Relaxed structures: Pm-3m FeCo(110) on Pm-3n W(110)

3 cells of FeCo(110) on 1 of W(110), with [1-11] along [001]; the film is strained by +2.8% and +2.8% in the plane and −3.1% along its normal. The learned potential PET-MAD placed the film on the substrate, for up to three pairs of terminations. DFT then relaxed up to 6 Å on each side of the interface, with the rest of the substrate held and the rest of the film rigid, and the same atoms of each slab alone.

The interface (18 Co, 18 Fe and 32 W atoms), relaxed in r2SCAN+rVV10:
68
Lattice="5.037 0 0 0 7.1235 0 0 0 38.4" pbc="T T F"
W 1.268 1.779 6.972
W 3.787 1.777 6.971
W 2.517 4.515 7.659
W 0.004 6.162 7.66
W 0 3.604 8.444
W 2.523 7.077 8.443
W 0 0.848 9.43
W 2.519 2.713 9.431
W 1.259 5.341 10.302
W 3.778 5.343 10.304
W 2.518 0.884 11.181
W 5.037 2.677 11.18
W 0 0 12.078
W 2.519 3.562 12.078
W 0 4.452 12.969
W 2.519 6.233 12.969
W 1.259 1.781 13.859
W 3.778 1.781 13.859
W 2.519 4.452 14.749
W 0 6.233 14.749
W 2.518 0.011 15.645
W 5.035 3.552 15.64
W 5.034 0.866 16.574
W 2.515 2.704 16.591
W 1.255 5.346 17.393
W 3.772 5.342 17.397
W 2.513 0.882 18.303
W 0.005 2.704 18.294
W 5.01 0.202 19.37
W 2.527 3.372 19.457
W 5.035 4.748 19.854
W 2.45 5.949 19.851
Fe 4.924 2.152 21.473
Co 2.377 2.065 21.734
Co 0.724 6.817 21.8
Fe 1.523 4.419 21.884
Co 3.936 4.441 21.921
Fe 3.347 6.926 21.873
Fe 1.547 0.896 23.722
Co 0.652 3.235 23.746
Co 4.104 0.936 23.772
Fe 3.173 3.218 23.763
Fe 4.896 5.64 23.763
Co 2.371 5.66 23.783
Co 2.36 2.074 25.731
Fe 4.889 2.08 25.731
Fe 1.521 4.447 25.706
Co 4.04 4.451 25.719
Co 0.698 6.836 25.724
Fe 3.221 6.84 25.709
Fe 1.528 0.893 27.682
Co 4.046 0.893 27.682
Co 0.688 3.268 27.682
Fe 3.207 3.268 27.682
Co 2.367 5.642 27.682
Fe 4.886 5.642 27.682
Co 2.367 2.08 29.619
Fe 4.886 2.08 29.619
Fe 1.528 4.455 29.619
Co 4.046 4.455 29.619
Co 0.688 6.83 29.619
Fe 3.207 6.83 29.619
Fe 1.528 0.893 31.556
Co 4.046 0.893 31.556
Co 0.688 3.268 31.556
Fe 3.207 3.268 31.556
Co 2.367 5.642 31.556
Fe 4.886 5.642 31.556

The strained slab of Pm-3m FeCo(110) alone (18 Co and 18 Fe atoms), relaxed in r2SCAN+rVV10:
36
Lattice="5.037 0 0 0 7.1235 0 0 0 23.04" pbc="T T F"
Fe 4.87 2.239 6.618
Fe 1.512 4.613 6.617
Fe 3.191 6.988 6.618
Co 2.351 2.239 6.657
Co 4.03 4.614 6.657
Co 0.672 6.988 6.657
Fe 1.507 1.055 8.535
Fe 3.187 3.429 8.535
Fe 4.865 5.804 8.536
Co 4.026 1.055 8.56
Co 0.668 3.43 8.56
Co 2.346 5.804 8.56
Co 2.354 2.238 10.525
Fe 4.872 2.238 10.523
Fe 1.513 4.613 10.524
Co 4.032 4.612 10.525
Co 0.675 6.987 10.525
Fe 3.193 6.987 10.523
Fe 1.511 1.053 12.489
Co 4.029 1.053 12.489
Co 0.671 3.427 12.489
Fe 3.19 3.427 12.489
Co 2.35 5.801 12.489
Fe 4.869 5.801 12.489
Co 2.35 2.24 14.426
Fe 4.869 2.24 14.426
Fe 1.511 4.614 14.426
Co 4.029 4.614 14.426
Co 0.671 6.989 14.426
Fe 3.19 6.989 14.426
Fe 1.511 1.053 16.363
Co 4.029 1.053 16.363
Co 0.671 3.427 16.363
Fe 3.19 3.427 16.363
Co 2.35 5.801 16.363
Fe 4.869 5.801 16.363

The interface (18 Co, 18 Fe and 32 W atoms), relaxed in r2SCAN+rVV10:
68
Lattice="5.037 0 0 0 7.1235 0 0 0 38.4" pbc="T T F"
W 0.009 6.944 6.787
W 2.532 6.503 7.465
W 0.01 4.253 7.649
W 1.265 1.752 8.484
W 3.783 1.754 8.485
W 2.521 4.447 9.067
W 0.005 6.198 9.19
W 2.521 7.099 10.135
W 0.002 3.551 10.163
W 5.035 0.864 11.027
W 2.517 2.703 11.007
W 1.261 5.332 11.875
W 3.777 5.334 11.877
W 2.519 0.89 12.781
W 0 2.671 12.781
W 0 0 13.671
W 2.519 3.562 13.671
W 0 4.452 14.562
W 2.519 6.233 14.562
W 1.258 1.743 15.438
W 3.806 1.746 15.431
W 2.525 4.482 16.313
W 5.022 6.236 16.419
W 2.504 7.035 17.197
W 0.047 3.568 17.316
W 2.607 2.459 17.782
W 0.044 0.935 18.359
W 3.518 5.413 19.116
W 0.97 5.551 19.202
W 2.526 0.667 19.859
W 4.192 2.993 19.961
W 1.638 3.134 20.001
Co 4.248 6.667 21.791
Fe 0.052 4.392 21.884
Co 2.609 4.369 21.921
Fe 1.698 6.622 21.89
Co 0.809 1.861 21.977
Fe 3.333 1.878 22.018
Fe 1.695 3.12 23.838
Fe 3.417 5.514 23.846
Co 2.513 0.7 23.894
Fe 5.029 0.694 23.854
Co 4.227 3.13 23.873
Co 0.879 5.484 23.886
Co 0.859 1.916 25.824
Fe 3.377 1.924 25.824
Fe 0.031 4.296 25.831
Co 2.55 4.298 25.828
Fe 1.699 6.662 25.846
Co 4.219 6.666 25.845
Fe 0.025 0.731 27.797
Co 2.543 0.731 27.797
Fe 1.704 3.105 27.797
Co 4.222 3.105 27.797
Co 0.864 5.48 27.797
Fe 3.383 5.48 27.797
Co 0.864 1.918 29.735
Fe 3.383 1.918 29.735
Fe 0.025 4.293 29.735
Co 2.543 4.293 29.735
Fe 1.704 6.667 29.735
Co 4.222 6.667 29.735
Fe 0.025 0.731 31.672
Co 2.543 0.731 31.672
Fe 1.704 3.105 31.672
Co 4.222 3.105 31.672
Co 0.864 5.48 31.672
Fe 3.383 5.48 31.672
